Relaxed crystal structures

Mg2CdBi2 (P3m1), relaxed in r2SCAN:
{"group": "P3m1", "cell": {"a": 4.658, "c": 7.51}, "sites": [["Mg", "1a", 0, 0, 0], ["Mg", "1b", "1/3", "2/3", 0.6271], ["Cd", "1c", "2/3", "1/3", 0.3903], ["Bi", "1b", "1/3", "2/3", 0.2239], ["Bi", "1c", "2/3", "1/3", 0.7906]]}

Mg2CdBi2 (P3m1), relaxed in PBEsol:
{"group": "P3m1", "cell": {"a": 4.625, "c": 7.478}, "sites": [["Mg", "1a", 0, 0, 0], ["Mg", "1b", "1/3", "2/3", 0.6255], ["Cd", "1c", "2/3", "1/3", 0.3931], ["Bi", "1b", "1/3", "2/3", 0.2214], ["Bi", "1c", "2/3", "1/3", 0.7948]]}

Mg5CdPb3 (P3m1), relaxed in r2SCAN:
{"group": "P3m1", "cell": {"a": 4.849, "c": 11.889}, "sites": [["Pb", "1a", 0, 0, 0], ["Pb", "1c", "2/3", "1/3", 0.3398], ["Pb", "1b", "1/3", "2/3", 0.6694], ["Cd", "1a", 0, 0, 0.2521], ["Mg", "1a", 0, 0, 0.7512], ["Mg", "1c", "2/3", "1/3", 0.5871], ["Mg", "1c", "2/3", "1/3", 0.0889], ["Mg", "1b", "1/3", "2/3", 0.9205], ["Mg", "1b", "1/3", "2/3", 0.4194]]}

Mg5CdSn3 (P3m1), relaxed in r2SCAN:
{"group": "P3m1", "cell": {"a": 4.786, "c": 11.732}, "sites": [["Sn", "1a", 0, 0, 0], ["Sn", "1c", "2/3", "1/3", 0.3374], ["Sn", "1b", "1/3", "2/3", 0.6681], ["Cd", "1a", 0, 0, 0.2515], ["Mg", "1a", 0, 0, 0.7505], ["Mg", "1c", "2/3", "1/3", 0.5852], ["Mg", "1c", "2/3", "1/3", 0.0868], ["Mg", "1b", "1/3", "2/3", 0.9191], ["Mg", "1b", "1/3", "2/3", 0.4183]]}

Mg6CdPb3 (P-3m1), relaxed in r2SCAN:
{"group": "P-3m1", "cell": {"a": 4.917, "c": 12.293}, "sites": [["Pb", "1a", 0, 0, 0], ["Pb", "2d", "1/3", "2/3", 0.6779], ["Cd", "1b", 0, 0, 0.5], ["Mg", "2c", 0, 0, 0.2419], ["Mg", "2d", "1/3", "2/3", 0.9216], ["Mg", "2d", "1/3", "2/3", 0.414]]}

MgCd2Bi2 (P-3m1), relaxed in r2SCAN:
{"group": "P-3m1", "cell": {"a": 4.654, "c": 7.622}, "sites": [["Mg", "1a", 0, 0, 0], ["Cd", "2d", "1/3", "2/3", 0.6122], ["Bi", "2d", "1/3", "2/3", 0.2112]]}

Mg2CdBi2 (Pbcn), relaxed in r2SCAN:
{"group": "Pbcn", "cell": {"a": 11.033, "b": 7.288, "c": 7.262}, "sites": [["Bi", "8d", 0.1432, 0.7535, 0.028], ["Mg", "8d", 0.8863, 0.6321, 0.084], ["Cd", "4c", 0, 0.042, 0.25]]}

Mg5Cd4Bi6 (C2/m), relaxed in r2SCAN:
{"group": "C2/m", "cell": {"a": 18.032, "b": 4.595, "c": 11.096, "beta": 103}, "sites": [["Bi", "4i", 0.6289, 0, 0.478], ["Bi", "4i", 0.6822, 0, 0.1568], ["Bi", "4i", 0.9605, 0, 0.1661], ["Mg", "4i", 0.1207, 0, 0.2879], ["Cd", "4i", 0.8073, 0, 0.0184], ["Mg", "4i", 0.786, 0, 0.3974], ["Cd", "4i", 0.4571, 0, 0.3282], ["Mg", "2b", 0, 0.5, 0]]}

Mg2CdBi2 (R3m), relaxed in r2SCAN:
{"group": "R3m", "cell": {"a": 4.813, "c": 24.089}, "sites": [["Bi", "3a", 0, 0, 0], ["Bi", "3a", 0, 0, 0.4956], ["Mg", "3a", 0, 0, 0.1172], ["Mg", "3a", 0, 0, 0.3626], ["Cd", "3a", 0, 0, 0.8822]]}

Mg5CdBi4 (R3m), relaxed in r2SCAN:
{"group": "R3m", "cell": {"a": 4.702, "c": 91.239}, "sites": [["Bi", "3a", 0, 0, 0], ["Bi", "3a", 0, 0, 0.3765], ["Bi", "3a", 0, 0, 0.0795], ["Bi", "3a", 0, 0, 0.4592], ["Bi", "3a", 0, 0, 0.1617], ["Bi", "3a", 0, 0, 0.5397], ["Bi", "3a", 0, 0, 0.2427], ["Bi", "3a", 0, 0, 0.6209], ["Mg", "3a", 0, 0, 0.7273], ["Mg", "3a", 0, 0, 0.8094], ["Mg", "3a", 0, 0, 0.8904], ["Cd", "3a", 0, 0, 0.9694], ["Mg", "3a", 0, 0, 0.3421], ["Mg", "3a", 0, 0, 0.0317], ["Cd", "3a", 0, 0, 0.4261], ["Mg", "3a", 0, 0, 0.1124], ["Mg", "3a", 0, 0, 0.5065], ["Mg", "3a", 0, 0, 0.1942], ["Mg", "3a", 0, 0, 0.5874], ["Mg", "3a", 0, 0, 0.2751]]}

Mg5CdBi4 (P3m1), relaxed in r2SCAN:
{"group": "P3m1", "cell": {"a": 4.663, "c": 14.897}, "sites": [["Mg", "1a", 0, 0, 0], ["Bi", "1b", "1/3", "2/3", 0.1108], ["Cd", "1c", "2/3", "1/3", 0.1947], ["Mg", "1b", "1/3", "2/3", 0.3143], ["Bi", "1c", "2/3", "1/3", 0.3962], ["Mg", "1a", 0, 0, 0.5033], ["Bi", "1b", "1/3", "2/3", 0.6152], ["Mg", "1c", "2/3", "1/3", 0.6885], ["Mg", "1b", "1/3", "2/3", 0.8167], ["Bi", "1c", "2/3", "1/3", 0.89]]}

Mg5CdBi4 (P-4m2), relaxed in r2SCAN:
{"group": "P-4m2", "cell": {"a": 4.819, "c": 13.635}, "sites": [["Cd", "1a", 0, 0, 0], ["Mg", "1c", 0.5, 0.5, 0.5], ["Mg", "2e", 0, 0, 0.2601], ["Mg", "2f", 0.5, 0.5, 0.2412], ["Bi", "2g", 0, 0.5, 0.1256], ["Bi", "2g", 0, 0.5, 0.6234]]}

Mg2CdBi2 (P-3m1), relaxed in r2SCAN:
{"group": "P-3m1", "cell": {"a": 4.711, "c": 7.498}, "sites": [["Cd", "1a", 0, 0, 0], ["Mg", "2d", "1/3", "2/3", 0.6281], ["Bi", "2d", "1/3", "2/3", 0.227]]}

MgCd2Bi2 (C2/c), relaxed in PBEsol:
{"group": "C2/c", "cell": {"a": 17.077, "b": 4.659, "c": 7.8, "beta": 118.27}, "sites": [["Mg", "4e", 0, 0.1436, 0.25], ["Cd", "8f", 0.1938, 0.1537, 0.1011], ["Bi", "8f", 0.104, 0.3409, 0.684]]}

Mg3Cd3Bi4 (P3m1), relaxed in r2SCAN:
{"group": "P3m1", "cell": {"a": 4.658, "c": 15.121}, "sites": [["Mg", "1a", 0, 0, 0], ["Bi", "1b", "1/3", "2/3", 0.1088], ["Cd", "1c", "2/3", "1/3", 0.1918], ["Mg", "1b", "1/3", "2/3", 0.3097], ["Bi", "1c", "2/3", "1/3", 0.3908], ["Mg", "1a", 0, 0, 0.4955], ["Bi", "1b", "1/3", "2/3", 0.604], ["Cd", "1c", "2/3", "1/3", 0.6927], ["Cd", "1b", "1/3", "2/3", 0.8055], ["Bi", "1c", "2/3", "1/3", 0.8945]]}

Mg3Cd3Bi4 (P-4m2), relaxed in r2SCAN:
{"group": "P-4m2", "cell": {"a": 4.826, "c": 13.788}, "sites": [["Cd", "1a", 0, 0, 0], ["Mg", "1c", 0.5, 0.5, 0.5], ["Mg", "2e", 0, 0, 0.2644], ["Cd", "2f", 0.5, 0.5, 0.2393], ["Bi", "2g", 0, 0.5, 0.122], ["Bi", "2g", 0, 0.5, 0.6203]]}

Mg3Cd3Bi4 (Pm), relaxed in r2SCAN:
{"group": "Pm", "cell": {"a": 7.561, "b": 4.67, "c": 8.047, "beta": 90.36}, "sites": [["Cd", "1a", 0.012, 0, 0], ["Cd", "1a", 0.2342, 0, 0.6629], ["Mg", "1a", 0.6285, 0, 0.3284], ["Mg", "1b", 0.6229, 0.5, 0.8466], ["Cd", "1b", 0.018, 0.5, 0.5117], ["Mg", "1b", 0.2576, 0.5, 0.1762], ["Bi", "1a", 0.4109, 0, 0.0021], ["Bi", "1a", 0.831, 0, 0.6665], ["Bi", "1b", 0.422, 0.5, 0.5103], ["Bi", "1b", 0.8562, 0.5, 0.1739]]}
